Relaxed crystal structures

LiSi2As3 (Cmc21), relaxed in r2SCAN+rVV10:
{"group": "Cmc2_1", "cell": {"a": 11.778, "b": 6.863, "c": 6.363}, "sites": [["Li", "4a", 0, 0.3512, 0], ["Si", "8b", 0.1653, 0.8435, 0.0049], ["As", "8b", 0.1742, 0.8314, 0.3808], ["As", "4a", 0, 0.2994, 0.387]]}
